Relaxed structures from a DFT study of these cases:
- an O vacancy near the interface of amorphous Al2O3 on amorphous InGaZnO4
- an O vacancy with added 2 H near the interface of amorphous Al2O3 on amorphous InGaZnO4

They can include metastable forms and reference structures, such as a clean host or a free molecule. Learned potentials proposed many of the starting structures, and made any amorphous part.

A periodic cell (Al52Ga20H2In20O157Zn20, charge +2), relaxed in r2SCAN:
271
Lattice="11 0 0 0 11 0 0 0 25.6374" pbc="T T T"
O 7.581 9.491 0.224
O 0.288 9.923 0.232
Ga 8.297 3.762 0.313
In 2.575 3.956 0.5
O 5.684 7.18 0.61
Zn 6.978 0.27 0.702
Zn 3.567 0.546 0.69
In 9.418 9.097 1.048
Ga 5.692 5.305 1.072
O 8.959 5.342 1.085
In 3.575 7.518 1.077
O 1.398 7.726 1.136
O 5.87 3.247 1.172
In 10.947 6.152 1.179
O 3.839 5.389 1.329
O 3.105 2.212 1.648
O 9.094 2.671 1.601
Zn 10.995 2.906 1.64
O 3.34 9.822 1.602
O 0.42 0.981 1.738
Zn 1.463 9.652 1.842
O 0.93 4.486 2.187
O 5.819 0.296 2.358
O 8.775 10.631 2.43
O 9.637 7.558 2.536
Ga 5.775 2.132 2.565
O 6.386 5.581 2.857
Zn 8.436 5.833 2.94
Ga 10.352 0.32 3.062
O 4.287 7.712 3.09
Ga 2.835 2.034 3.439
Zn 8.836 2.902 3.492
O 0.381 9.746 3.492
In 4.255 9.894 3.497
O 1.024 6.728 3.725
O 7.144 2.114 3.814
O 4.584 2.704 3.889
Zn 4.966 4.715 3.948
Ga 1.329 4.887 3.979
Ga 10.714 8.003 3.98
In 7.349 10.932 4.1
O 2.901 0.382 4.191
O 9.348 4.569 4.25
Zn 2.846 7.142 4.254
In 6.012 7.337 4.292
O 1.631 3.025 4.36
O 10.094 1.483 4.464
O 5.997 9.406 4.494
O 3.196 5.216 4.578
O 7.917 6.918 4.974
Zn 1.573 10.21 5.033
O 2.929 8.849 5.13
O 8.742 10.05 5.428
Ga 5.731 2.447 5.476
O 6.157 4.263 5.511
Zn 0.12 2.956 5.633
O 10.645 8.152 5.79
O 6.615 0.925 5.938
O 0.843 4.907 5.919
In 8.243 5.013 5.93
O 5.078 6.853 6.155
In 9.743 0.54 6.417
In 2.797 4.062 6.383
O 4.162 2.35 6.585
In 8.632 8.244 6.554
Zn 0.267 6.54 6.723
O 0.786 10.754 6.734
In 3.851 8.304 6.921
O 9.743 2.611 7.018
Zn 2.764 0.938 7.057
O 1.511 2.501 7.144
O 4.141 10.418 7.311
Zn 5.634 5.398 7.373
O 9.37 6.327 7.366
O 1.725 7.684 7.618
In 6.336 10.823 7.636
O 7.404 4.437 7.771
O 7.045 8.831 7.815
Ga 0.79 9.287 7.875
O 8.431 0.413 8.094
O 3.998 4.521 8.052
In 8.072 2.55 8.439
Ga 4.409 2.712 8.534
O 6.069 1.858 8.628
In 0.252 3.044 8.731
O 10.113 9.075 8.675
Zn 8.508 5.541 8.983
O 4.173 8.335 9.028
O 3.304 1.187 9.137
Ga 3.853 10.241 9.215
O 5.947 6.091 9.331
O 1.932 9.792 9.334
O 9.433 3.836 9.559
Zn 2.277 7.646 9.579
In 6.271 8.143 9.633
O 10.874 1.235 9.752
O 1.706 3.893 9.944
O 5.666 10.373 9.856
In 9.338 10.881 9.914
Zn 1.599 0.528 10.105
Ga 9.986 7.902 10.165
Ga 4.688 5.243 10.349
O 8.332 7.038 10.254
O 4.55 3.381 10.378
O 0.522 6.978 10.4
Zn 6.12 1.28 10.521
O 8.073 1.487 10.552
O 3.234 6.417 10.764
Ga 2.854 2.962 11.124
O 9.701 9.372 11.334
In 9.296 2.855 11.501
In 1.31 5.374 11.523
O 2.142 1.383 11.725
O 3.436 9.347 11.824
Zn 7.489 6.192 11.9
O 5.926 8.386 11.948
Ga 4.239 7.438 12.031
O 10.965 3.787 12.125
O 5.423 5.818 12.107
O 5.339 1.183 12.241
Zn 5.102 10.3 12.252
O 8.071 4.411 12.369
O 2.854 4.212 12.459
O 10.065 1.249 12.881
Ga 0.926 1.286 13.087
Ga 9.8 8.891 13.11
O 8.347 7.62 13.276
Ga 2.324 9.172 13.298
Ga 5.739 2.488 13.444
Zn 4.45 4.546 13.422
O 0.579 8.299 13.393
O 3.23 7.395 13.538
O 0.784 5.585 13.664
Ga 6.744 8.403 13.704
Al 0.136 4.001 13.853
O 1.513 10.771 13.947
O 6.31 10.14 14.019
O 7.515 2.346 14.128
Al 8.035 4.036 14.062
O 1.078 2.615 14.33
Al 0.74 7 14.599
O 9.465 9.911 14.597
In 9.215 1.055 14.801
O 9.625 3.97 14.813
O 7.395 5.408 15.03
H 4.169 0.893 15.141
O 3.149 9.283 15.117
O 5.79 7.619 15.202
O 4.164 5.662 15.299
Al 3.633 7.534 15.324
O 5.041 1.274 15.386
O 10.263 7.223 15.524
Al 6.23 10.845 15.604
Al 5.83 5.878 15.741
Al 1.932 10.427 15.689
O 3.044 3.415 15.846
O 2.002 6.793 15.784
Al 8.726 6.439 15.917
Al 9.857 8.939 16.045
Al 1.367 2.508 16.111
Al 2.453 5.071 16.097
O 7.781 0.332 16.234
O 2.335 1.017 16.283
O 8.224 8.147 16.345
O 10.515 1.901 16.36
O 0.731 4.272 16.407
O 0.466 9.662 16.401
Al 4.402 2.617 16.499
Al 9.904 3.616 16.672
O 5.568 9.724 16.779
O 5.562 4.048 16.953
Al 6.566 8.208 16.959
O 8.951 5.159 17.124
O 7.985 2.835 17.172
O 3.996 7.664 17.274
O 6.593 6.303 17.353
H 4.926 4.521 17.533
Al 7.338 4.394 17.603
O 2.726 10.154 17.701
Al 7.86 1.186 17.799
Al 4.212 9.315 17.847
O 2.691 5.201 17.869
O 4.234 1.899 18.035
O 1.514 2.516 18.096
Al 0.978 9.557 18.127
Al 2.583 0.994 18.251
Al 2.784 6.884 18.358
O 10.248 3.471 18.512
Al 1.188 4.311 18.522
O 1.392 7.915 18.55
O 10.199 9.073 18.588
O 6.455 0.525 18.652
O 9.313 0.811 18.738
O 6.792 8.461 18.711
Al 10.867 1.799 18.765
O 0.135 5.717 18.848
O 0.862 0.198 18.853
Al 7.24 6.76 19.193
O 7.497 4.731 19.319
Al 9.494 5.012 19.271
O 8.971 6.794 19.344
Al 10.714 7.403 19.28
Al 5.098 1.456 19.56
O 4.577 9.316 19.619
Al 9.482 10.298 19.669
Al 6.386 9.942 19.817
O 3.309 0.809 19.969
O 3.487 6.746 19.971
O 1.885 4.246 20.295
O 5.956 6.347 20.337
O 0.444 1.906 20.505
O 5.999 2.775 20.463
O 7.996 10.183 20.516
Al 0.99 0.182 20.764
Al 6.15 4.59 20.819
Al 4.879 7.732 20.774
O 2.021 9.699 20.816
O 5.581 0.31 20.913
O 9.804 4.678 20.979
O 0.113 7.435 21.003
Al 3.733 10.347 21.023
Al 2.958 5.457 21.051
O 10.437 10.386 21.102
O 6.25 8.74 21.436
Al 1.324 3.029 21.471
O 4.381 4.542 21.618
Al 6.619 1.634 21.847
Al 1.644 8.159 21.781
Al 0.086 5.769 21.857
O 3.654 8.361 21.988
O 1.873 6.301 22.159
Al 7.606 9.613 22.153
O 8.274 2.34 22.259
O 7.194 4.857 22.301
Al 8.869 4.194 22.418
O 2.7 2.452 22.491
O 1.033 0.423 22.558
O 0.514 4.022 22.654
O 3.875 10.934 22.793
Al 4.147 3.359 22.924
Al 10.611 10.236 22.896
O 7 0.097 23.022
O 9.071 9.075 23.003
O 5.615 2.388 23.132
O 9.794 5.938 23.106
Al 2.486 0.866 23.329
O 0.759 8.833 23.276
O 5.03 6.475 23.479
Al 4.156 7.946 23.626
Al 6.57 5.779 23.699
Al 9.284 7.46 23.78
Al 5.362 10.85 23.771
Al 8.728 1.733 23.883
O 10.016 0.54 24.192
O 9.338 3.548 24.195
O 7.579 7.173 24.191
O 5.378 9.137 24.248
Al 0.12 3.959 24.341
O 4.066 3.489 24.685
O 2.838 8.054 24.756
O 2.164 0.555 24.988
Al 5.726 2.663 25.025
Al 1.052 8.393 25.019
O 6.683 4.617 25.075
O 7.519 1.973 25.181
O 1.004 5.176 25.226
O 10.271 7.668 25.243
Al 6.57 8.238 25.205
O 5.218 0.83 25.254
O 0.603 2.596 25.346
Al 0.458 0.759 25.51

A periodic cell (Al52Ga20H2In20O157Zn20, charge +2), relaxed in r2SCAN:
271
Lattice="11 0 0 0 11 0 0 0 25.6374" pbc="T T T"
O 7.575 9.483 0.215
O 0.282 9.918 0.243
Ga 8.302 3.764 0.312
In 2.582 3.95 0.492
O 5.695 7.185 0.639
Zn 6.978 0.262 0.694
Zn 3.561 0.532 0.677
In 9.41 9.088 1.038
Ga 5.697 5.304 1.069
O 8.967 5.337 1.104
In 3.577 7.51 1.077
O 1.395 7.72 1.142
O 5.863 3.238 1.17
In 10.948 6.148 1.172
O 3.843 5.382 1.333
O 3.107 2.2 1.641
O 9.095 2.667 1.598
Zn 10.995 2.905 1.635
O 3.33 9.82 1.61
O 0.424 0.981 1.74
Zn 1.454 9.639 1.849
O 0.931 4.483 2.186
O 5.813 0.285 2.358
O 8.764 10.632 2.414
O 9.627 7.562 2.54
Ga 5.759 2.122 2.558
O 6.385 5.57 2.862
Ga 10.339 0.319 3.045
Zn 8.438 5.834 2.954
O 4.275 7.706 3.095
Ga 2.828 2.025 3.429
Zn 8.813 2.906 3.478
O 0.367 9.747 3.497
In 4.244 9.887 3.501
O 1.005 6.723 3.738
O 7.128 2.109 3.812
O 4.574 2.7 3.887
Zn 4.958 4.709 3.937
Ga 1.324 4.884 3.974
Ga 10.7 8.007 3.986
In 7.334 10.918 4.084
O 2.9 0.383 4.207
Zn 2.83 7.138 4.247
O 9.344 4.551 4.27
In 6.002 7.327 4.291
O 10.083 1.485 4.448
O 1.634 3.02 4.36
O 5.984 9.396 4.5
O 3.189 5.213 4.57
O 7.909 6.9 4.974
Zn 1.56 10.217 5.03
O 2.904 8.844 5.129
O 8.737 10.028 5.396
Ga 5.732 2.439 5.466
O 6.145 4.258 5.519
Zn 0.092 2.96 5.6
O 10.634 8.14 5.801
O 6.615 0.918 5.934
O 0.838 4.888 5.923
In 8.227 4.997 5.944
O 5.065 6.843 6.154
In 9.717 0.536 6.376
In 2.799 4.036 6.356
In 8.618 8.229 6.549
O 4.169 2.333 6.586
Zn 0.246 6.515 6.721
O 0.751 10.746 6.728
In 3.826 8.285 6.915
Zn 2.769 0.921 7.033
O 9.735 2.607 7.014
O 1.508 2.479 7.128
O 4.118 10.399 7.3
Zn 5.609 5.38 7.372
O 9.353 6.302 7.376
O 1.706 7.659 7.616
In 6.304 10.817 7.624
O 7.388 4.417 7.791
O 7.035 8.83 7.797
Ga 0.77 9.261 7.843
O 3.964 4.499 8.047
O 8.42 0.41 8.055
In 8.054 2.535 8.462
Ga 4.395 2.693 8.545
O 6.057 1.842 8.662
In 0.238 3.066 8.664
O 10.094 9.041 8.655
Zn 8.486 5.521 9.008
O 4.129 8.325 9.023
O 3.276 1.168 9.119
Ga 3.822 10.229 9.21
O 5.912 6.096 9.309
O 1.888 9.795 9.315
O 9.43 3.796 9.584
Zn 2.247 7.613 9.579
In 6.234 8.149 9.606
O 10.804 1.28 9.835
O 5.657 10.346 9.809
In 9.307 10.792 9.835
O 1.569 3.85 10.049
Zn 1.567 0.53 10.081
O 8.308 7.055 10.233
Ga 9.977 7.881 10.175
Ga 4.663 5.241 10.341
O 4.491 3.385 10.373
O 0.5 6.943 10.4
Zn 6.132 1.21 10.549
O 8.085 1.405 10.557
O 3.206 6.397 10.766
Ga 2.828 2.967 11.156
O 9.748 9.375 11.314
In 9.63 2.516 11.373
In 1.252 5.379 11.604
O 2.11 1.371 11.7
O 3.424 9.322 11.822
Zn 7.372 6.428 11.931
Ga 4.232 7.424 12.02
O 5.928 8.351 11.974
O 5.409 5.791 12.082
O 5.269 1.177 12.224
O 10.684 3.966 12.303
H 9.236 4.743 12.287
O 8.241 4.71 12.417
Zn 5.026 10.3 12.357
O 2.796 4.208 12.492
O 10.148 1.108 12.887
Ga 1.001 1.184 13.137
Ga 9.801 8.971 13.12
O 8.325 7.755 13.257
Ga 2.331 9.099 13.323
O 0.551 8.301 13.435
Ga 5.653 2.481 13.453
Zn 4.405 4.566 13.457
O 3.23 7.354 13.525
O 0.743 5.625 13.692
Ga 6.713 8.435 13.793
O 7.48 2.398 13.977
O 6.226 10.17 14.044
O 1.593 10.708 13.975
Al 0.163 4.029 14.082
Al 8.008 4.083 14.079
O 1.108 2.561 14.284
O 9.492 9.985 14.614
Al 0.685 7.016 14.671
In 9.207 1.135 14.802
O 9.55 3.771 14.843
O 7.436 5.507 14.989
O 3.2 9.235 15.119
O 5.763 7.599 15.239
O 4.158 5.662 15.288
Al 3.672 7.498 15.322
H 4.076 1.079 15.378
O 5.023 1.384 15.417
O 10.207 7.231 15.596
Al 6.149 10.92 15.619
Al 2.007 10.382 15.725
Al 5.833 5.76 15.838
O 2.006 6.809 15.791
O 3.085 3.427 15.859
Al 9.859 8.98 16.047
Al 1.439 2.505 16.073
O 0.699 4.264 16.078
Al 2.446 5.073 16.084
Al 8.627 6.505 16.053
O 7.734 0.398 16.185
O 2.388 1.005 16.253
O 8.2 8.276 16.334
O 10.586 1.865 16.42
O 0.498 9.643 16.392
Al 4.564 2.875 16.555
Al 9.89 3.569 16.686
O 5.814 4.105 16.692
O 5.539 9.763 16.79
Al 6.543 8.25 16.949
O 8.962 5.128 17.136
O 8.123 2.793 17.236
O 6.73 6.395 17.33
O 4.017 7.635 17.303
Al 7.343 4.313 17.598
O 2.744 10.151 17.666
Al 7.886 1.149 17.794
O 2.562 5.195 17.859
Al 4.21 9.292 17.859
O 4.304 1.998 18.013
O 1.559 2.559 18.039
Al 0.993 9.562 18.118
Al 2.651 1.045 18.189
Al 2.773 6.86 18.353
O 10.345 3.497 18.499
O 1.41 7.93 18.573
O 10.216 9.081 18.584
O 6.479 0.527 18.656
O 9.342 0.78 18.72
Al 10.902 1.774 18.664
Al 1.195 4.293 18.66
O 6.775 8.497 18.714
O 0.907 0.209 18.82
O 0.145 5.727 18.882
Al 9.488 5.03 19.239
Al 7.238 6.78 19.154
O 7.5 4.729 19.306
O 8.974 6.816 19.311
Al 10.726 7.417 19.284
Al 5.133 1.496 19.532
O 4.567 9.325 19.633
Al 9.484 10.286 19.669
Al 6.389 9.954 19.819
O 3.355 0.843 19.904
O 3.487 6.723 19.965
O 5.974 6.369 20.329
O 0.469 1.916 20.443
O 1.905 4.228 20.352
O 6.026 2.787 20.471
O 8.001 10.184 20.524
Al 0.991 0.197 20.731
Al 6.172 4.608 20.797
Al 4.871 7.74 20.76
O 2.055 9.739 20.833
O 5.583 0.331 20.904
O 9.795 4.696 20.957
O 0.119 7.459 21.011
Al 3.759 10.414 20.985
Al 2.973 5.462 21.078
O 10.454 10.383 21.089
O 6.231 8.758 21.45
Al 1.313 2.992 21.495
O 4.404 4.555 21.632
Al 6.628 1.644 21.846
Al 0.08 5.775 21.84
Al 1.666 8.17 21.782
O 3.635 8.293 21.998
O 1.855 6.286 22.167
Al 7.604 9.611 22.155
O 8.288 2.338 22.264
O 7.206 4.857 22.299
Al 8.885 4.194 22.407
O 1.02 0.476 22.534
O 2.713 2.453 22.502
O 0.468 3.987 22.649
O 3.877 10.929 22.776
Al 4.162 3.363 22.924
Al 10.62 10.248 22.882
O 7 0.096 23.023
O 9.079 9.078 22.997
O 5.625 2.388 23.137
O 9.797 5.935 23.1
Al 2.486 0.858 23.319
O 0.779 8.863 23.278
O 5.034 6.453 23.548
Al 4.152 7.922 23.633
Al 6.584 5.767 23.701
Al 9.287 7.46 23.77
Al 5.361 10.837 23.761
Al 8.729 1.731 23.889
O 10.021 0.538 24.194
O 9.332 3.548 24.214
O 7.585 7.17 24.191
O 5.368 9.127 24.249
Al 0.116 3.949 24.343
O 4.074 3.484 24.688
O 2.836 8.046 24.767
O 2.158 0.532 24.975
Al 5.727 2.648 25.026
Al 1.053 8.398 25.018
O 6.7 4.616 25.088
O 5.213 0.816 25.248
O 7.517 1.96 25.187
O 1.006 5.166 25.224
O 10.277 7.664 25.233
Al 6.563 8.226 25.201
O 0.611 2.588 25.348
Al 0.457 0.752 25.508

A periodic cell (Al52Ga20H2In20O157Zn20, charge +4), relaxed in HSE06:
271
Lattice="11 0 0 0 11 0 0 0 25.6374" pbc="T T T"
O 7.58 9.455 0.241
O 0.264 9.896 0.233
Ga 8.328 3.73 0.274
In 2.624 3.953 0.502
O 5.669 7.197 0.618
Zn 6.925 0.22 0.667
Zn 3.553 0.539 0.683
Ga 5.717 5.32 1.042
O 8.998 5.315 1.022
In 9.412 9.06 1.038
In 10.962 6.123 1.1
In 3.584 7.509 1.121
O 1.408 7.703 1.132
O 5.863 3.243 1.15
O 3.868 5.38 1.367
O 9.124 2.682 1.603
Zn 0.033 2.9 1.609
O 0.421 0.958 1.728
O 3.074 2.189 1.674
O 3.313 9.886 1.728
Zn 1.44 9.631 1.819
O 0.925 4.515 2.193
O 5.84 0.296 2.383
Ga 5.791 2.131 2.531
O 9.647 7.516 2.519
O 8.793 10.564 2.491
O 6.406 5.639 2.842
Zn 8.431 5.799 2.839
Ga 10.355 0.322 3.046
O 4.294 7.754 3.152
Ga 2.857 2.035 3.469
Zn 8.853 2.923 3.481
O 0.373 9.729 3.486
In 4.24 9.931 3.582
O 7.143 2.165 3.79
O 4.604 2.733 3.846
O 1.105 6.78 3.796
Zn 4.963 4.751 3.862
Ga 10.715 7.968 3.949
Ga 1.382 4.935 3.954
In 7.365 10.943 4.084
O 9.29 4.616 4.244
O 2.905 0.455 4.448
O 1.666 3.069 4.354
Zn 2.908 7.185 4.401
In 6.004 7.402 4.362
O 10.105 1.469 4.466
O 3.231 5.243 4.598
O 5.974 9.478 4.583
Zn 1.5 10.06 5.036
O 7.865 7.022 5.107
O 3.012 8.906 5.278
Ga 5.802 2.516 5.389
O 6.136 4.345 5.504
Zn 0.135 2.973 5.602
O 8.653 10.084 5.567
O 10.659 8.18 5.759
O 6.682 1.001 5.88
O 0.86 4.919 5.913
In 8.213 5.1 5.904
In 2.8 4.056 6.338
O 5.076 6.959 6.261
In 9.791 0.532 6.423
O 4.21 2.342 6.486
Zn 2.835 0.915 6.592
In 8.675 8.286 6.641
Zn 0.284 6.569 6.667
O 0.804 10.734 6.737
O 9.819 2.565 7.042
O 1.568 2.466 7.095
In 3.936 8.418 7.097
Zn 5.603 5.371 7.345
O 9.403 6.377 7.375
O 4.244 10.525 7.526
In 6.422 10.875 7.511
O 7.473 4.423 7.739
O 1.811 7.723 7.666
Ga 0.863 9.326 7.934
O 3.983 4.448 8.016
O 7.098 8.962 8.036
O 8.47 0.449 8.133
In 8.109 2.562 8.417
Ga 4.424 2.661 8.386
O 6.09 1.817 8.52
In 0.3 2.962 8.672
O 10.172 9.073 8.67
Zn 8.61 5.501 8.956
O 3.215 1.459 9.312
O 5.943 6.024 9.267
O 4.296 8.485 9.279
O 2.002 9.857 9.353
Ga 3.872 10.408 9.412
Zn 2.293 7.436 9.542
O 9.529 3.816 9.551
In 6.382 7.979 9.702
O 10.795 1.267 9.855
O 1.697 3.88 9.966
In 9.244 10.913 9.977
Zn 1.494 0.494 10.129
Ga 10.029 7.894 10.129
O 8.394 6.99 10.248
O 4.73 3.295 10.383
O 0.537 6.899 10.399
Zn 6.037 1.641 10.529
Ga 4.891 5.167 10.47
O 7.987 1.581 10.586
O 5.225 10.906 10.592
Ga 2.932 2.781 10.825
O 3.316 6.321 10.811
O 9.737 9.368 11.299
In 9.354 2.872 11.491
In 1.191 5.218 11.506
O 2.065 1.383 11.752
Ga 4.083 7.771 11.789
O 5.864 8.284 11.828
O 3.228 9.438 11.929
Zn 7.589 6.164 11.993
O 5.659 5.579 12.108
O 0.049 3.616 12.311
O 8.251 4.402 12.399
O 3.058 3.928 12.509
Zn 4.794 10.625 12.479
O 9.923 1.177 12.862
Ga 0.733 1.145 12.986
Ga 9.728 8.833 13.07
O 8.225 7.703 13.183
O 4.331 1.384 13.338
Zn 4.146 5.394 13.285
O 3.459 7.265 13.447
O 0.512 8.185 13.388
Ga 2.131 9.157 13.36
O 0.882 5.54 13.572
Ga 6.575 8.401 13.642
Ga 3.083 2.625 13.811
O 6.141 10.164 13.971
O 1.362 10.739 13.988
Al 0.24 3.983 14.085
Al 8.085 4.072 14.077
H 4.893 1.375 14.17
O 1.263 2.432 14.244
O 7.569 2.381 14.242
O 9.493 9.855 14.547
Al 0.693 6.894 14.616
H 6.757 2.131 14.746
In 9.165 0.94 14.803
O 9.641 3.887 14.859
O 7.431 5.465 14.966
O 3.041 9.185 15.03
O 5.769 7.583 15.196
O 4.196 5.642 15.292
Al 3.693 7.509 15.308
O 5.499 1.461 15.539
O 10.206 7.114 15.518
O 3.34 3.314 15.557
Al 6.177 10.864 15.626
O 2.047 6.721 15.681
Al 1.933 10.382 15.736
O 0.921 4.177 15.91
Al 5.863 5.738 15.859
Al 2.562 5.001 16.031
Al 8.626 6.419 16.048
Al 9.865 8.878 15.989
O 7.831 0.158 16.236
Al 1.254 2.393 16.153
O 2.276 0.993 16.294
O 10.497 1.853 16.257
O 8.251 8.181 16.351
O 0.446 9.6 16.41
Al 4.727 2.686 16.515
Al 9.688 3.435 16.697
O 5.795 4.097 16.719
O 5.525 9.689 16.753
Al 6.585 8.227 16.938
O 8.898 5.037 17.14
O 8.042 2.693 17.227
O 3.978 7.614 17.25
O 6.722 6.387 17.325
Al 7.291 4.239 17.645
O 2.728 10.108 17.625
Al 7.874 1.033 17.796
O 2.6 5.122 17.798
Al 4.205 9.258 17.85
O 4.242 1.984 18.016
O 1.499 2.541 18.028
Al 0.98 9.516 18.139
Al 2.629 1.002 18.188
Al 2.782 6.805 18.323
O 10.285 3.42 18.455
O 1.407 7.858 18.519
O 6.441 0.478 18.64
O 9.35 0.745 18.729
Al 1.226 4.269 18.654
O 6.79 8.475 18.703
O 10.247 9.037 18.652
O 0.909 0.19 18.831
Al 10.881 1.751 18.807
O 0.14 5.656 18.833
Al 7.244 6.76 19.148
Al 9.478 4.979 19.236
O 7.494 4.681 19.324
O 8.983 6.756 19.279
Al 10.735 7.358 19.273
Al 5.101 1.457 19.529
O 4.563 9.283 19.614
Al 9.493 10.245 19.692
Al 6.382 9.92 19.822
O 3.336 0.788 19.899
O 3.495 6.682 19.934
O 1.931 4.2 20.333
O 5.98 6.341 20.319
O 0.493 1.891 20.493
O 6 2.756 20.46
O 7.997 10.169 20.517
Al 1.015 0.151 20.755
Al 6.165 4.58 20.803
Al 4.879 7.709 20.753
O 2.05 9.682 20.811
O 5.572 0.3 20.897
O 9.813 4.649 20.948
O 0.135 7.396 20.991
Al 3.758 10.358 20.986
Al 2.988 5.444 21.076
O 10.456 10.382 21.105
O 6.236 8.741 21.426
Al 1.353 2.985 21.508
O 4.406 4.534 21.642
Al 6.621 1.624 21.83
Al 0.09 5.739 21.846
Al 1.666 8.127 21.774
O 3.644 8.272 21.986
Al 7.604 9.595 22.148
O 8.276 2.324 22.245
O 1.872 6.262 22.159
O 7.205 4.839 22.294
Al 8.88 4.173 22.397
O 1.045 0.419 22.544
O 2.724 2.423 22.515
O 0.506 3.986 22.641
O 3.878 10.899 22.77
Al 4.17 3.34 22.93
Al 10.623 10.217 22.889
O 7.012 0.088 23.009
O 9.078 9.053 22.986
O 5.62 2.35 23.136
O 9.796 5.912 23.085
Al 2.497 0.825 23.328
O 0.779 8.818 23.268
O 5.052 6.465 23.534
Al 4.166 7.929 23.634
Al 6.592 5.762 23.69
Al 5.369 10.844 23.74
Al 9.297 7.439 23.759
Al 8.723 1.702 23.86
O 10.02 0.516 24.175
O 9.351 3.515 24.181
O 7.597 7.158 24.19
O 5.396 9.134 24.226
Al 0.136 3.907 24.328
O 4.087 3.473 24.691
O 2.869 8.07 24.796
O 2.159 0.499 24.981
Al 5.742 2.643 25.017
Al 1.071 8.387 25.009
O 6.707 4.615 25.079
O 5.216 0.803 25.248
O 7.528 1.955 25.175
O 1.043 5.109 25.215
O 10.292 7.646 25.222
Al 6.568 8.216 25.183
O 0.611 2.552 25.334
Al 0.45 0.73 25.493
